Relaxed point defects in Ca3Ga3TaSi2O14 (P321)

Each is one defect in a periodic cell, named by the atoms that it adds and removes. Nearby atoms may have rearranged, and its site needn't be the most stable one. Unless it was free, the lattice is the bulk crystal's, which may come from another functional.

One O vacancy (Ca18Ga18O83Si12Ta6), relaxed in r2SCAN:
137
Lattice="0 0 9.9569 12.1576 7.0192 0 -12.1576 7.0192 0" pbc="T T T"
Ca -5.803 4.065 0.014
Ca -8.689 7.003 0.017
Ta -4.07 7.032 0.004
Ca 7.495 7.025 0.011
Ca -1.756 11.085 0.045
Ta 0.073 13.948 0.007
O -0.116 4.652 1.128
O 2.793 6.018 1.147
O -8.082 4.687 1.151
O -5.328 6.052 1.176
O -10.629 6.327 1.159
O -2.594 6.439 1.18
O 5.537 6.404 1.159
O -4.29 8.623 1.171
O 3.823 8.591 1.159
O -3.988 11.724 1.153
O -1.218 13.115 1.228
O 4.699 3.659 1.536
O 0.816 8.092 1.521
O 6.614 9.242 1.517
O -1.5 9.257 1.533
O 2.527 2.264 1.552
O -3.411 3.698 1.566
O -7.313 8.101 1.563
O 8.968 8.152 1.551
O 0.648 10.683 1.555
Ga 0.786 1.73 2.213
Si -4.069 2.349 2.242
Si 4.003 2.332 2.242
Si -0.008 9.332 2.229
Ga 5.084 5.21 2.474
Ga -3.037 5.254 2.507
Ga -6.136 7.022 2.505
Ga 1.98 6.995 2.469
Ga 10.077 7.04 2.54
Ga -3.028 8.819 2.49
Ga 5.084 8.796 2.477
Ga 1.023 12.22 2.527
Si -0.045 4.649 2.726
Si 4.055 11.692 2.748
Si -4.041 11.704 2.75
O 0.583 3.285 3.379
O 6.612 4.729 3.404
O 0.828 5.879 3.401
O -3.355 10.378 3.443
O 4.733 10.352 3.424
O 2.562 11.758 3.44
O -1.515 4.812 3.462
O -7.296 5.926 3.452
O 8.901 5.947 3.458
O 3.825 5.407 3.789
O -4.311 5.453 3.809
O -2.587 7.611 3.794
O 5.53 7.588 3.781
O -10.737 7.66 3.76
O -5.317 8.015 3.808
O 2.8 7.973 3.786
O 0.005 9.304 3.823
O 8.045 9.349 3.836
O -8.114 9.351 3.842
O -0.229 12.473 3.84
O -1.347 0.98 3.912
Ca 2.27 4.014 4.895
Ca -0.621 7.027 4.939
Ca -8.743 7.114 4.919
Ta 0.044 0.06 4.96
Ca -1.65 3.025 5.016
Ca -5.789 4.049 4.995
Ta -4.059 7.029 4.986
Ta 4.054 6.981 4.965
Ca 7.496 7.104 4.992
Ca -5.769 9.994 4.964
Ca 2.353 9.953 4.969
Ca -1.739 11.127 5.038
O -0.007 4.645 6.121
O 8.173 4.718 6.146
O 2.786 6.004 6.129
O -2.566 6.436 6.148
O 5.55 6.412 6.132
O 3.839 8.568 6.142
O 4.087 11.639 6.114
O -0.221 1.592 6.212
O -5.298 6.035 6.171
O -10.623 6.486 6.169
O -4.28 8.614 6.156
O -1.143 13.05 6.258
O 2.578 2.307 6.53
O -3.383 3.689 6.518
O 4.803 3.664 6.543
O -7.303 8.098 6.523
O 0.833 8.112 6.489
O -1.489 9.273 6.516
O 6.636 9.252 6.539
O 0.668 10.688 6.479
O 8.967 8.122 6.572
Si -4.031 2.355 7.23
Si 4.076 2.354 7.214
Si 0.009 9.353 7.191
Ga 1.987 7.01 7.439
Ga 1.026 12.247 7.393
Ga 1.068 1.817 7.49
Ga -3.034 5.248 7.464
Ga 5.133 5.234 7.469
Ga -6.138 7.012 7.47
Ga 10.158 7.058 7.511
Ga -3.013 8.821 7.466
Ga 5.086 8.801 7.464
Si -0.001 4.68 7.72
Si 8.156 4.71 7.742
Si 4.047 11.674 7.708
O 0.681 3.364 8.435
O -1.502 4.764 8.401
O 6.663 4.809 8.431
O -7.292 5.904 8.409
O 0.797 5.951 8.387
O 4.713 10.344 8.423
O -3.356 10.374 8.424
O 2.543 11.768 8.372
O 8.995 5.939 8.455
O -4.012 2.376 8.828
O 4.074 2.352 8.813
O -4.284 5.443 8.792
O 3.851 5.428 8.764
O -2.586 7.615 8.778
O 5.549 7.604 8.775
O -5.333 8.008 8.783
O 2.807 7.99 8.756
O 0.031 9.36 8.788
O -0.162 12.431 8.813
O -1.212 0.99 8.917
O -10.655 7.682 8.853
Ca -1.791 3.016 9.942
Ca 2.415 3.996 9.944
Ca -0.64 6.998 9.949
Ta 4.055 7.012 9.942
Ca -5.798 9.991 9.944
Ca 2.298 9.972 9.928
